Relaxed structures: F-43m InP(110) on Immm Sr2PdO3(001)

3 cells of InP(110) on 5 of Sr2PdO3(001), with [1-10] along [010]; the film is strained by −0.4% and −4.1% in the plane and +1.4% along its normal. The learned potential PET-MAD placed the film on the substrate, for up to three pairs of terminations. DFT then relaxed up to 6 Å on each side of the interface, with the rest of the substrate held and the rest of the film rigid, and the same atoms of each slab alone.

The strained slab of F-43m InP(110) alone (33 In and 33 P atoms), relaxed in r2SCAN+rVV10:
66
Lattice="0 3.9924 0 -17.5918 0 0 0 0 35.84" pbc="T T F"
P -14.247 2 7.115
P -8.384 2 7.115
P -2.52 2 7.115
In -12.949 0.004 7.809
In -7.085 0.004 7.809
In -1.221 0.004 7.809
In -15.452 1.999 9.377
In -9.588 1.999 9.377
In -3.724 1.999 9.377
P -16.982 0.003 9.512
P -11.118 0.003 9.512
P -5.254 0.003 9.513
In -12.549 0.003 11.62
In -6.685 0.003 11.621
In -0.821 0.003 11.621
P -14.083 1.999 11.558
P -8.218 1.999 11.558
P -2.354 1.999 11.558
P -16.981 0.002 13.699
P -11.117 0.002 13.699
P -5.253 0.002 13.699
In -15.457 1.997 13.699
In -9.593 1.997 13.699
In -3.729 1.997 13.699
In -12.525 0.001 15.809
In -6.661 0.001 15.809
In -0.797 0.001 15.809
P -14.049 1.998 15.809
P -8.185 1.998 15.809
P -2.321 1.998 15.809
P -16.981 0.002 17.92
P -11.117 0.002 17.92
P -5.253 0.002 17.92
In -15.457 1.997 17.92
In -9.593 1.997 17.92
In -3.729 1.997 17.92
In -12.525 0.001 20.031
In -6.661 0.001 20.031
In -0.797 0.001 20.031
P -14.049 1.998 20.031
P -8.185 1.998 20.031
P -2.321 1.998 20.031
P -16.981 0.002 22.141
P -11.117 0.002 22.141
P -5.253 0.002 22.141
In -15.457 1.997 22.141
In -9.593 1.997 22.141
In -3.729 1.997 22.141
In -12.549 0.004 24.213
In -6.685 0.004 24.213
In -0.821 0.004 24.213
P -14.081 2 24.276
P -8.217 2 24.276
P -2.353 2 24.276
P -16.988 0.003 26.326
P -11.124 0.003 26.326
P -5.26 0.003 26.326
In -15.463 1.999 26.447
In -9.6 1.999 26.447
In -3.736 1.999 26.447
In -12.949 0.006 28.022
In -7.085 0.006 28.022
In -1.221 0.006 28.022
P -14.24 2.001 28.711
P -8.376 2.001 28.711
P -2.512 2.001 28.711
